Relaxed structures from a DFT study of interstitial N at the 1/2⟨110⟩ 60° dislocation in Cu (Fm-3m)

They can include metastable forms and reference structures, such as a clean host or a free molecule. Learned potentials proposed many of the starting structures, and made any amorphous part.

The defect in the dipole's cell (Cu630N), relaxed in PBEsol with the first 408 atoms held:
631
Lattice="38.3183 0 -0.6299 1.134 24.7042 0.6525 0 0 7.559" pbc="T T T"
Cu 37.302 9.267 -0.253
Cu 34.447 11.239 -0.177
Cu 16.905 5.121 -0.135
Cu 22.924 6.986 -0.073
Cu 27.272 6.958 -0.053
Cu 31.613 7.018 -0.056
Cu 18.603 7.118 -0.092
Cu 35.933 7.139 -0.117
Cu 33.022 9.123 -0.106
Cu 30.176 11.139 -0.064
Cu 36.321 1.027 0.007
Cu 33.232 2.956 -0.027
Cu 37.722 3.107 0.033
Cu 30.205 4.933 -0.049
Cu 34.618 5.036 -0.019
Cu 24.434 9.028 -0.037
Cu 28.729 9.04 -0.048
Cu 20.152 9.137 -0.045
Cu 1.882 7.311 0.271
Cu 36.044 23.65 0.636
Cu 2.519 1.179 0.718
Cu 0.779 5.183 0.729
Cu 37.773 19.651 0.664
Cu 39.147 21.733 0.676
Cu 3.948 3.23 0.837
Cu 36.519 17.538 0.844
Cu 7.054 1.239 0.867
Cu 38.01 13.446 0.908
Cu 11.574 1.232 0.953
Cu 8.514 3.272 1.002
Cu 5.376 5.264 1.049
Cu 36.582 11.314 0.997
Cu 35.155 15.408 1.004
Cu 13.071 3.241 1.051
Cu 19.151 5.034 1.129
Cu 14.624 5.216 1.125
Cu 9.965 5.306 1.124
Cu 38.073 7.225 1.056
Cu 35.164 9.186 1.094
Cu 33.741 13.292 1.095
Cu 34.068 0.947 1.237
Cu 31.001 2.902 1.207
Cu 28.002 4.907 1.194
Cu 32.408 4.977 1.225
Cu 20.756 7.04 1.176
Cu 25.098 6.959 1.198
Cu 29.444 6.98 1.209
Cu 33.777 7.071 1.185
Cu 16.478 7.215 1.163
Cu 8.213 7.37 1.197
Cu 12.332 7.409 1.169
Cu 26.582 9.021 1.222
Cu 22.288 9.067 1.22
Cu 30.876 9.075 1.191
Cu 18.027 9.23 1.212
Cu 13.807 9.441 1.219
Cu 9.595 9.493 1.25
Cu 32.311 11.181 1.15
Cu 35.471 3.026 1.258
Cu 36.843 5.107 1.274
Cu 5.38 9.435 1.33
Cu 19.519 11.247 1.256
Cu 6.79 11.538 1.327
Cu 15.279 11.455 1.26
Cu 11.032 11.574 1.276
Cu 16.753 13.47 1.3
Cu 8.23 13.638 1.325
Cu 12.496 13.624 1.302
Cu 9.696 15.72 1.333
Cu 13.987 15.659 1.337
Cu 6.839 17.767 1.347
Cu 3.883 19.775 1.335
Cu 2.234 23.81 1.326
Cu 4.005 7.338 1.35
Cu 2.533 11.462 1.442
Cu 3.964 13.57 1.393
Cu 1.111 15.571 1.445
Cu 5.401 15.675 1.358
Cu 2.503 17.683 1.365
Cu 11.186 17.778 1.36
Cu 8.288 19.837 1.367
Cu 12.703 19.811 1.406
Cu 5.296 21.849 1.355
Cu 9.753 21.882 1.421
Cu 6.732 23.905 1.412
Cu 1.119 9.351 1.524
Cu 14.21 21.822 1.469
Cu 11.227 23.913 1.505
Cu 0.26 1.11 1.93
Cu 35.528 19.575 1.856
Cu 36.899 21.653 1.904
Cu 38.3 23.733 1.927
Cu 1.669 3.186 1.986
Cu 38.663 17.619 2.031
Cu 4.785 1.219 2.052
Cu 9.318 1.248 2.18
Cu 13.827 1.177 2.232
Cu 6.231 3.251 2.2
Cu 3.078 5.236 2.17
Cu 38.716 11.397 2.162
Cu 37.29 15.494 2.156
Cu 15.343 3.156 2.32
Cu 10.794 3.279 2.294
Cu 37.302 9.267 2.267
Cu 34.447 11.239 2.343
Cu 35.876 13.363 2.262
Cu 16.905 5.121 2.384
Cu 7.662 5.286 2.365
Cu 12.299 5.29 2.387
Cu 22.924 6.986 2.447
Cu 18.603 7.118 2.427
Cu 35.933 7.139 2.403
Cu 14.389 7.326 2.424
Cu 10.282 7.41 2.438
Cu 33.022 9.123 2.414
Cu 36.321 1.027 2.526
Cu 33.232 2.956 2.492
Cu 30.205 4.933 2.47
Cu 34.618 5.036 2.501
Cu 27.272 6.958 2.466
Cu 31.613 7.018 2.463
Cu 6.117 7.343 2.503
Cu 24.434 9.028 2.483
Cu 28.729 9.04 2.472
Cu 20.152 9.137 2.475
Cu 15.915 9.339 2.473
Cu 7.49 9.461 2.54
Cu 11.7 9.499 2.49
Cu 30.176 11.139 2.456
Cu 17.398 11.351 2.517
Cu 13.156 11.537 2.525
Cu 37.722 3.107 2.552
Cu 4.665 11.505 2.634
Cu 8.911 11.566 2.556
Cu 6.098 13.609 2.611
Cu 10.362 13.648 2.569
Cu 14.627 13.561 2.56
Cu 7.548 15.706 2.6
Cu 11.843 15.705 2.593
Cu 4.669 17.732 2.61
Cu 13.359 17.744 2.632
Cu 9.011 17.784 2.611
Cu 1.675 19.72 2.579
Cu 6.086 19.815 2.609
Cu 10.493 19.836 2.647
Cu 3.066 21.799 2.589
Cu 7.524 21.876 2.647
Cu 4.482 23.87 2.623
Cu 3.256 9.406 2.669
Cu 1.828 13.517 2.715
Cu 3.254 15.63 2.651
Cu 11.98 21.866 2.709
Cu 8.982 23.918 2.724
Cu 1.882 7.311 2.79
Cu 13.468 23.881 2.791
Cu 2.519 1.179 3.238
Cu 0.779 5.183 3.249
Cu 37.773 19.651 3.183
Cu 39.147 21.733 3.195
Cu 36.044 23.65 3.156
Cu 7.054 1.239 3.387
Cu 3.948 3.23 3.357
Cu 38.01 13.446 3.427
Cu 36.519 17.538 3.364
Cu 11.574 1.232 3.472
Cu 8.514 3.272 3.521
Cu 36.582 11.314 3.517
Cu 35.155 15.408 3.524
Cu 13.071 3.241 3.571
Cu 19.151 5.034 3.649
Cu 14.624 5.216 3.644
Cu 5.376 5.264 3.569
Cu 9.965 5.306 3.644
Cu 38.073 7.225 3.576
Cu 35.164 9.186 3.614
Cu 33.741 13.292 3.615
Cu 31.001 2.902 3.727
Cu 28.002 4.907 3.713
Cu 32.408 4.977 3.744
Cu 20.756 7.04 3.696
Cu 25.098 6.959 3.718
Cu 29.444 6.98 3.729
Cu 33.777 7.071 3.705
Cu 16.478 7.215 3.683
Cu 8.213 7.37 3.717
Cu 12.332 7.409 3.689
Cu 26.582 9.021 3.741
Cu 22.288 9.067 3.739
Cu 30.876 9.075 3.711
Cu 18.027 9.23 3.732
Cu 13.807 9.441 3.739
Cu 32.311 11.181 3.669
Cu 34.068 0.947 3.757
Cu 35.471 3.026 3.777
Cu 36.843 5.107 3.793
Cu 5.38 9.435 3.849
Cu 9.595 9.493 3.769
Cu 19.519 11.247 3.776
Cu 6.79 11.538 3.847
Cu 15.279 11.455 3.779
Cu 11.032 11.574 3.796
Cu 16.753 13.47 3.819
Cu 8.23 13.638 3.844
Cu 12.496 13.624 3.822
Cu 2.234 23.81 3.846
Cu 4.005 7.338 3.87
Cu 3.964 13.57 3.913
Cu 5.401 15.675 3.878
Cu 9.696 15.72 3.853
Cu 13.987 15.659 3.857
Cu 2.503 17.683 3.885
Cu 6.839 17.767 3.866
Cu 11.186 17.778 3.88
Cu 3.883 19.775 3.854
Cu 8.288 19.837 3.887
Cu 12.703 19.811 3.925
Cu 5.296 21.849 3.875
Cu 9.753 21.882 3.941
Cu 6.732 23.905 3.932
Cu 1.119 9.351 4.043
Cu 2.533 11.462 3.961
Cu 1.111 15.571 3.965
Cu 14.21 21.822 3.989
Cu 11.227 23.913 4.024
Cu 0.26 1.11 4.449
Cu 35.528 19.575 4.376
Cu 36.899 21.653 4.424
Cu 38.3 23.733 4.447
Cu 1.669 3.186 4.505
Cu 38.663 17.619 4.55
Cu 4.785 1.219 4.571
Cu 9.318 1.248 4.7
Cu 6.231 3.251 4.719
Cu 3.078 5.236 4.69
Cu 38.716 11.397 4.681
Cu 37.29 15.494 4.676
Cu 13.827 1.177 4.751
Cu 15.343 3.156 4.84
Cu 10.794 3.279 4.814
Cu 37.302 9.267 4.786
Cu 35.876 13.363 4.781
Cu 16.905 5.121 4.904
Cu 7.662 5.286 4.885
Cu 12.299 5.29 4.907
Cu 18.603 7.118 4.947
Cu 35.933 7.139 4.922
Cu 14.389 7.326 4.943
Cu 33.022 9.123 4.934
Cu 34.447 11.239 4.862
Cu 36.321 1.027 5.046
Cu 33.232 2.956 5.012
Cu 30.205 4.933 4.99
Cu 34.618 5.036 5.02
Cu 22.924 6.986 4.966
Cu 27.272 6.958 4.986
Cu 31.613 7.018 4.983
Cu 6.117 7.343 5.022
Cu 10.282 7.41 4.958
Cu 24.434 9.028 5.003
Cu 28.729 9.04 4.992
Cu 20.152 9.137 4.994
Cu 15.915 9.339 4.992
Cu 11.7 9.499 5.01
Cu 30.176 11.139 4.975
Cu 17.398 11.351 5.037
Cu 13.156 11.537 5.045
Cu 37.722 3.107 5.072
Cu 7.49 9.461 5.06
Cu 8.911 11.566 5.076
Cu 6.098 13.609 5.131
Cu 10.362 13.648 5.089
Cu 14.627 13.561 5.08
Cu 7.548 15.706 5.12
Cu 11.843 15.705 5.113
Cu 4.669 17.732 5.129
Cu 9.011 17.784 5.13
Cu 1.675 19.72 5.099
Cu 6.086 19.815 5.129
Cu 3.066 21.799 5.109
Cu 4.482 23.87 5.142
Cu 3.256 9.406 5.188
Cu 4.665 11.505 5.153
Cu 1.828 13.517 5.234
Cu 3.254 15.63 5.17
Cu 13.359 17.744 5.151
Cu 10.493 19.836 5.167
Cu 7.524 21.876 5.167
Cu 11.98 21.866 5.229
Cu 8.982 23.918 5.244
Cu 1.882 7.311 5.31
Cu 13.468 23.881 5.311
Cu 37.773 19.651 5.703
Cu 39.147 21.733 5.715
Cu 36.044 23.65 5.675
Cu 2.519 1.179 5.758
Cu 0.779 5.183 5.768
Cu 7.054 1.239 5.907
Cu 3.948 3.23 5.877
Cu 38.01 13.446 5.947
Cu 36.519 17.538 5.883
Cu 11.574 1.232 5.992
Cu 8.514 3.272 6.041
Cu 36.582 11.314 6.036
Cu 35.155 15.408 6.043
Cu 13.071 3.241 6.09
Cu 5.376 5.264 6.088
Cu 38.073 7.225 6.096
Cu 35.164 9.186 6.133
Cu 33.741 13.292 6.134
Cu 31.001 2.902 6.247
Cu 28.002 4.907 6.233
Cu 19.151 5.034 6.168
Cu 14.624 5.216 6.164
Cu 9.965 5.306 6.164
Cu 20.756 7.04 6.215
Cu 25.098 6.959 6.237
Cu 29.444 6.98 6.249
Cu 33.777 7.071 6.224
Cu 16.478 7.215 6.202
Cu 8.213 7.37 6.236
Cu 12.332 7.409 6.209
Cu 30.876 9.075 6.231
Cu 32.311 11.181 6.189
Cu 34.068 0.947 6.277
Cu 35.471 3.026 6.297
Cu 32.408 4.977 6.264
Cu 36.843 5.107 6.313
Cu 26.582 9.021 6.261
Cu 22.288 9.067 6.259
Cu 18.027 9.23 6.251
Cu 13.807 9.441 6.258
Cu 9.595 9.493 6.289
Cu 19.519 11.247 6.296
Cu 15.279 11.455 6.299
Cu 11.032 11.574 6.316
Cu 16.753 13.47 6.339
Cu 12.496 13.624 6.342
Cu 4.005 7.338 6.389
Cu 5.38 9.435 6.369
Cu 6.79 11.538 6.367
Cu 3.964 13.57 6.433
Cu 8.23 13.638 6.364
Cu 5.401 15.675 6.397
Cu 9.696 15.72 6.373
Cu 13.987 15.659 6.377
Cu 2.503 17.683 6.404
Cu 6.839 17.767 6.386
Cu 11.186 17.778 6.4
Cu 3.883 19.775 6.374
Cu 8.288 19.837 6.406
Cu 12.703 19.811 6.445
Cu 5.296 21.849 6.395
Cu 2.234 23.81 6.365
Cu 2.533 11.462 6.481
Cu 1.111 15.571 6.484
Cu 14.21 21.822 6.509
Cu 9.753 21.882 6.461
Cu 6.732 23.905 6.452
Cu 11.227 23.913 6.544
Cu 1.119 9.351 6.563
Cu 35.528 19.575 6.895
Cu 36.899 21.653 6.944
Cu 0.26 1.11 6.969
Cu 1.669 3.186 7.025
Cu 38.3 23.733 6.966
Cu 4.785 1.219 7.091
Cu 38.663 17.619 7.07
Cu 9.318 1.248 7.22
Cu 6.231 3.251 7.239
Cu 3.078 5.236 7.209
Cu 38.716 11.397 7.201
Cu 37.29 15.494 7.196
Cu 13.827 1.177 7.271
Cu 10.794 3.279 7.334
Cu 35.876 13.363 7.301
Cu 15.343 3.156 7.359
Cu 7.662 5.286 7.405
Cu 12.299 5.29 7.426
Cu 6.117 7.343 7.542
Cu 14.389 7.326 7.463
Cu 10.282 7.41 7.478
Cu 15.915 9.339 7.512
Cu 11.7 9.499 7.53
Cu 7.49 9.461 7.58
Cu 17.398 11.351 7.556
Cu 13.156 11.537 7.565
Cu 8.911 11.566 7.595
Cu 10.362 13.648 7.61
Cu 14.627 13.561 7.599
Cu 7.548 15.706 7.64
Cu 11.843 15.705 7.633
Cu 4.669 17.732 7.649
Cu 1.675 19.72 7.619
Cu 6.086 19.815 7.648
Cu 3.066 21.799 7.628
Cu 3.256 9.406 7.708
Cu 4.665 11.505 7.673
Cu 6.098 13.609 7.651
Cu 3.254 15.63 7.69
Cu 13.359 17.744 7.671
Cu 9.011 17.784 7.651
Cu 10.493 19.836 7.686
Cu 7.524 21.876 7.688
Cu 11.98 21.866 7.75
Cu 4.482 23.87 7.662
Cu 1.828 13.517 7.754
Cu 8.982 23.918 7.763
Cu 13.468 23.881 7.83
Cu 18.334 0.999 -0.263
Cu 27.326 0.831 -0.151
Cu 22.827 0.853 -0.231
Cu 19.85 2.976 -0.184
Cu 31.822 0.885 -0.055
Cu 24.316 2.869 -0.145
Cu 28.774 2.872 -0.081
Cu 25.798 4.903 -0.086
Cu 21.376 4.969 -0.121
Cu 31.609 13.243 -0.092
Cu 25.915 11.083 -0.016
Cu 21.645 11.159 -0.004
Cu 23.115 13.178 0.03
Cu 27.364 13.176 -0.005
Cu 28.782 15.288 0.003
Cu 30.163 17.393 0.028
Cu 24.576 15.199 0.064
Cu 20.355 15.382 0.085
Cu 25.981 17.313 0.114
Cu 21.885 17.397 0.139
Cu 23.843 19.332 0.246
Cu 28.687 19.461 0.205
Cu 20.927 21.576 0.245
Cu 25.556 21.495 0.321
Cu 22.46 23.556 0.33
Cu 33.248 19.514 0.44
Cu 30.099 21.499 0.384
Cu 27.002 23.506 0.399
Cu 31.53 23.533 0.53
Cu 34.643 21.573 0.59
Cu 20.582 0.914 1.009
Cu 16.081 1.093 0.985
Cu 25.072 0.825 1.066
Cu 22.085 2.91 1.089
Cu 26.545 2.859 1.145
Cu 17.602 3.062 1.066
Cu 29.571 0.844 1.161
Cu 23.59 4.923 1.155
Cu 28.046 11.106 1.226
Cu 29.483 13.21 1.22
Cu 30.895 15.307 1.21
Cu 32.272 17.4 1.162
Cu 23.778 11.098 1.253
Cu 25.244 13.144 1.277
Cu 20.989 13.258 1.297
Cu 26.679 15.241 1.303
Cu 22.458 15.26 1.338
Cu 18.242 15.487 1.345
Cu 28.058 17.379 1.345
Cu 23.933 17.249 1.402
Cu 19.788 17.504 1.395
Cu 15.521 17.681 1.383
Cu 26.38 19.414 1.449
Cu 21.606 19.507 1.448
Cu 17.126 19.688 1.431
Cu 30.954 19.48 1.535
Cu 23.196 21.486 1.536
Cu 18.679 21.669 1.495
Cu 15.708 23.818 1.55
Cu 27.812 21.471 1.57
Cu 24.718 23.508 1.611
Cu 20.203 23.642 1.576
Cu 29.258 23.506 1.715
Cu 32.373 21.518 1.751
Cu 33.79 23.578 1.852
Cu 34.394 17.445 2.24
Cu 22.827 0.86 2.286
Cu 18.331 1.002 2.256
Cu 19.849 2.975 2.335
Cu 27.314 0.818 2.367
Cu 24.315 2.874 2.374
Cu 28.77 2.866 2.438
Cu 25.798 4.903 2.434
Cu 21.376 4.967 2.399
Cu 31.61 13.24 2.428
Cu 33.022 15.342 2.38
Cu 31.821 0.884 2.464
Cu 25.914 11.084 2.504
Cu 21.644 11.156 2.516
Cu 27.364 13.172 2.514
Cu 28.781 15.288 2.524
Cu 30.158 17.398 2.548
Cu 23.114 13.171 2.55
Cu 18.872 13.366 2.558
Cu 24.575 15.196 2.587
Cu 20.352 15.378 2.603
Cu 16.121 15.582 2.602
Cu 25.984 17.317 2.631
Cu 21.87 17.387 2.653
Cu 17.667 17.601 2.651
Cu 23.991 19.409 2.696
Cu 28.677 19.46 2.717
Cu 19.359 19.602 2.698
Cu 14.911 19.76 2.681
Cu 16.439 21.754 2.745
Cu 25.509 21.452 2.774
Cu 20.932 21.576 2.764
Cu 22.462 23.559 2.847
Cu 17.951 23.735 2.823
Cu 30.097 21.496 2.9
Cu 26.981 23.486 2.918
Cu 33.248 19.513 2.958
Cu 31.533 23.531 3.048
Cu 34.643 21.572 3.109
Cu 20.582 0.915 3.529
Cu 16.08 1.093 3.506
Cu 25.07 0.83 3.58
Cu 22.086 2.91 3.611
Cu 17.602 3.062 3.586
Cu 29.574 0.845 3.68
Cu 26.543 2.859 3.663
Cu 23.59 4.924 3.675
Cu 28.045 11.106 3.746
Cu 29.483 13.21 3.739
Cu 30.895 15.307 3.727
Cu 32.272 17.398 3.679
Cu 23.778 11.099 3.774
Cu 25.245 13.143 3.799
Cu 20.989 13.26 3.815
Cu 26.681 15.24 3.818
Cu 22.458 15.265 3.853
Cu 18.244 15.488 3.864
Cu 23.931 17.267 3.895
Cu 28.059 17.379 3.868
Cu 19.791 17.507 3.914
Cu 15.521 17.682 3.903
Cu 26.385 19.418 3.923
Cu 21.631 19.511 3.949
Cu 17.127 19.688 3.952
Cu 23.206 21.493 4.012
Cu 18.679 21.67 4.014
Cu 30.957 19.479 4.053
Cu 27.832 21.473 4.08
Cu 24.716 23.521 4.118
Cu 20.204 23.643 4.092
Cu 15.708 23.818 4.07
Cu 29.267 23.509 4.23
Cu 32.375 21.518 4.271
Cu 33.792 23.579 4.372
Cu 22.826 0.858 4.809
Cu 18.335 0.999 4.776
Cu 34.393 17.446 4.759
Cu 27.327 0.834 4.885
Cu 24.316 2.872 4.893
Cu 19.85 2.976 4.854
Cu 21.376 4.968 4.919
Cu 31.609 13.242 4.948
Cu 33.021 15.343 4.9
Cu 31.824 0.886 4.982
Cu 28.775 2.873 4.958
Cu 25.798 4.903 4.953
Cu 25.915 11.082 5.024
Cu 21.644 11.159 5.035
Cu 27.364 13.175 5.034
Cu 28.782 15.287 5.046
Cu 23.115 13.18 5.069
Cu 18.872 13.367 5.078
Cu 24.576 15.204 5.102
Cu 20.356 15.382 5.121
Cu 16.122 15.582 5.122
Cu 25.983 17.315 5.145
Cu 30.164 17.392 5.067
Cu 21.884 17.4 5.17
Cu 17.67 17.602 5.171
Cu 23.904 19.352 5.15
Cu 28.695 19.461 5.232
Cu 19.357 19.604 5.213
Cu 14.909 19.759 5.2
Cu 25.583 21.51 5.221
Cu 20.931 21.578 5.279
Cu 16.438 21.754 5.263
Cu 17.956 23.732 5.343
Cu 30.109 21.5 5.421
Cu 27.008 23.515 5.427
Cu 22.459 23.56 5.366
Cu 33.249 19.514 5.479
Cu 34.643 21.573 5.629
Cu 31.537 23.535 5.567
Cu 20.582 0.917 6.049
Cu 16.08 1.093 6.025
Cu 25.077 0.83 6.101
Cu 22.086 2.911 6.131
Cu 17.603 3.061 6.105
Cu 29.579 0.849 6.2
Cu 26.544 2.861 6.184
Cu 23.591 4.922 6.195
Cu 30.895 15.308 6.248
Cu 32.273 17.4 6.2
Cu 23.778 11.101 6.292
Cu 28.046 11.107 6.266
Cu 25.245 13.144 6.316
Cu 29.484 13.208 6.259
Cu 20.989 13.261 6.335
Cu 26.678 15.244 6.34
Cu 22.456 15.266 6.375
Cu 18.245 15.489 6.384
Cu 23.934 17.245 6.424
Cu 28.057 17.386 6.386
Cu 19.795 17.505 6.434
Cu 15.522 17.682 6.422
Cu 26.48 19.407 6.461
Cu 21.575 19.501 6.474
Cu 17.124 19.687 6.47
N 24.778 20.373 6.522
Cu 18.676 21.668 6.533
Cu 30.958 19.481 6.575
Cu 23.159 21.505 6.556
Cu 27.859 21.498 6.607
Cu 24.727 23.526 6.644
Cu 20.203 23.642 6.615
Cu 15.71 23.818 6.589
Cu 32.375 21.52 6.792
Cu 29.273 23.522 6.752
Cu 33.79 23.579 6.892
Cu 34.393 17.446 7.279
Cu 33.021 15.343 7.419
Cu 18.872 13.367 7.598
Cu 16.122 15.582 7.642
Cu 17.668 17.6 7.689
Cu 19.35 19.602 7.737
Cu 14.909 19.759 7.72
Cu 16.438 21.754 7.784
Cu 17.955 23.732 7.863
